Relaxed structures from a DFT study of AlCl3 adsorbed on a free sheet of graphene

They can include metastable forms and reference structures, such as a clean host or a free molecule. Learned potentials proposed many of the starting structures, and made any amorphous part.

A slab (AlC50Cl3), relaxed in r2SCAN+rVV10 with the first atom held:
54
Lattice="12.2736 0 0 -6.1368 10.6293 0 0 0 21" pbc="T T F"
C 0 0 5.001
C 2.454 0.002 5
C 4.908 0.002 5.002
C 7.363 0.002 5.003
C 9.817 0 5.004
C 0.004 1.416 5.031
C 2.455 1.419 4.998
C 4.909 1.419 4.998
C 7.362 1.419 5
C 9.813 1.416 5.033
C 1.229 2.128 5.003
C 3.681 2.128 4.996
C 6.135 2.128 4.997
C 8.588 2.128 5.006
C 1.227 3.545 4.995
C 3.681 3.545 4.994
C 6.136 3.545 4.995
C 8.59 3.545 4.997
C -1.228 3.551 5.034
C -2.457 4.256 5.007
C 0 4.256 5.006
C 2.453 4.254 4.992
C 4.908 4.254 4.994
C 7.363 4.254 4.993
C -2.456 5.672 5.001
C -0.001 5.672 5
C 2.454 5.671 4.994
C 4.908 5.671 4.993
C 7.363 5.671 4.994
C -3.683 6.38 4.997
C -1.228 6.38 5.004
C 1.227 6.38 4.997
C 3.681 6.38 4.993
C 6.136 6.38 4.993
C -3.683 7.797 4.997
C -1.228 7.797 5.004
C 1.226 7.797 4.998
C 3.681 7.797 4.993
C 6.136 7.797 4.992
C -4.91 8.505 4.994
C -2.456 8.505 5.002
C -0.001 8.505 5.003
C 2.454 8.505 4.996
C 4.908 8.506 4.989
C -4.91 9.922 4.996
C -2.456 9.923 5.002
C -0.001 9.923 5.003
C 2.453 9.922 4.999
C 4.909 9.922 4.992
C -1.228 2.128 5.071
Al -1.205 2.104 7.989
Cl 11.071 0.041 8.249
Cl 0.582 3.137 8.253
Cl 9.282 3.134 8.255

A slab (AlC50Cl3), relaxed in r2SCAN+rVV10 with the first atom held:
54
Lattice="12.2736 0 0 -6.1368 10.6293 0 0 0 21" pbc="T T F"
C 0 0 5.001
C 2.455 0 5.009
C 4.909 0 5.016
C 7.364 0 5.016
C 9.819 0 5.01
C 0 1.417 5.007
C 2.455 1.417 5.01
C 4.909 1.417 5.017
C 7.364 1.417 5.017
C 9.819 1.417 5.01
C -1.228 2.125 5.01
C 1.228 2.125 5.011
C 3.682 2.126 5.015
C 6.137 2.126 5.019
C 8.592 2.126 5.015
C -1.229 3.541 5.023
C 1.229 3.541 5.023
C 3.682 3.543 5.015
C 6.137 3.543 5.02
C 8.592 3.543 5.014
C -2.455 4.252 5.016
C 2.455 4.252 5.018
C 4.909 4.252 5.019
C 7.364 4.252 5.019
C -2.457 5.669 5.027
C 2.457 5.669 5.029
C 4.91 5.669 5.02
C 7.364 5.669 5.019
C -3.683 6.378 5.02
C 3.683 6.378 5.022
C 6.137 6.378 5.019
C -3.682 7.795 5.02
C -1.228 7.797 5.027
C 1.228 7.797 5.028
C 3.682 7.795 5.021
C 6.137 7.795 5.016
C -4.91 8.504 5.014
C -2.455 8.504 5.018
C 0 8.504 5.018
C 2.455 8.504 5.019
C 4.909 8.504 5.014
C -4.909 9.921 5.007
C -2.455 9.921 5.014
C 0 9.92 5.015
C 2.455 9.921 5.014
C 4.909 9.921 5.007
C 0 4.246 5.052
C 0 5.669 5.094
C -1.233 6.381 5.055
C 1.232 6.381 5.056
Al -0.005 5.668 8.015
Cl -1.794 4.639 8.274
Cl 1.778 4.63 8.276
Cl 0.004 7.732 8.276

A slab (AlC50Cl3), relaxed in r2SCAN+rVV10 with the first atom held:
54
Lattice="12.2736 0 0 -6.1368 10.6293 0 0 0 21" pbc="T T F"
C 0 0 5.001
C 2.454 0.001 4.982
C 4.909 0.001 4.971
C 7.364 0.001 4.971
C 9.818 0 4.988
C 0.001 1.416 5
C 2.454 1.418 4.978
C 4.909 1.418 4.971
C 7.364 1.418 4.969
C 9.817 1.416 4.993
C 1.227 2.127 4.984
C 3.682 2.127 4.973
C 6.137 2.127 4.969
C 8.591 2.127 4.976
C 11.046 2.121 5.022
C 1.23 3.544 4.988
C 3.682 3.544 4.973
C 6.136 3.544 4.971
C 8.589 3.544 4.984
C 0.005 4.256 5.013
C 2.455 4.253 4.978
C 4.909 4.253 4.973
C 7.363 4.253 4.975
C 9.814 4.256 5.012
C -2.456 5.672 4.983
C 0.001 5.672 4.982
C 2.455 5.67 4.979
C 4.909 5.67 4.979
C 7.364 5.67 4.98
C -3.683 6.379 4.978
C -1.228 6.379 4.972
C 1.228 6.379 4.975
C 3.682 6.378 4.98
C 6.136 6.379 4.982
C -3.682 7.796 4.978
C -1.228 7.795 4.968
C 1.227 7.796 4.972
C 3.682 7.796 4.983
C 6.137 7.796 4.988
C -4.91 8.504 4.986
C -2.455 8.504 4.974
C 0 8.504 4.969
C 2.454 8.504 4.978
C 4.909 8.504 4.991
C -4.909 9.921 4.991
C -2.455 9.921 4.975
C 0 9.921 4.97
C 2.454 9.921 4.978
C 4.909 9.921 4.997
C -1.228 3.544 5.053
Al -1.226 3.542 7.991
Cl 9.248 2.534 8.246
Cl -1.199 5.606 8.242
Cl 0.548 2.489 8.251

A slab (AlC50Cl3), relaxed in r2SCAN+rVV10 with the first atom held:
54
Lattice="12.2736 0 0 -6.1368 10.6293 0 0 0 21" pbc="T T F"
C 0 0 5.001
C 2.45 0.003 5.035
C 4.916 0.003 5.035
C 7.366 0 5.002
C 9.82 0 5
C 0.001 1.417 5.005
C 2.455 1.419 5.008
C 4.912 1.419 5.007
C 7.365 1.417 5.005
C 9.82 1.417 5.005
C -1.226 2.126 5.005
C 1.228 2.126 5.002
C 3.683 2.126 4.997
C 6.139 2.126 5.001
C 8.593 2.126 5.005
C -1.226 3.543 5.005
C 1.228 3.543 4.998
C 3.683 3.542 4.994
C 6.138 3.543 4.998
C 8.593 3.543 5.005
C -2.454 4.251 5.006
C 0.001 4.252 5
C 2.456 4.251 4.996
C 4.911 4.251 4.996
C 7.365 4.251 5
C -2.454 5.668 5.005
C 0.001 5.668 4.998
C 2.456 5.669 4.996
C 4.911 5.669 4.996
C 7.365 5.668 4.999
C -3.681 6.376 5.002
C -1.226 6.376 5.001
C 1.228 6.377 4.996
C 3.683 6.377 4.995
C 6.138 6.377 4.996
C -3.682 7.792 5.008
C -1.225 7.792 5.007
C 1.228 7.795 4.994
C 3.683 7.795 4.996
C 6.138 7.795 4.994
C -4.909 8.503 4.998
C -2.454 8.497 5.035
C 0.001 8.503 4.997
C 2.456 8.503 4.996
C 4.911 8.503 4.996
C -4.911 9.92 5.007
C 0.004 9.92 5.008
C 2.456 9.92 4.998
C 4.91 9.92 4.998
C -2.454 9.92 5.074
Al -2.451 9.921 7.997
Cl 3.723 1.355 8.26
Cl -4.256 8.92 8.259
Cl -0.685 8.854 8.258
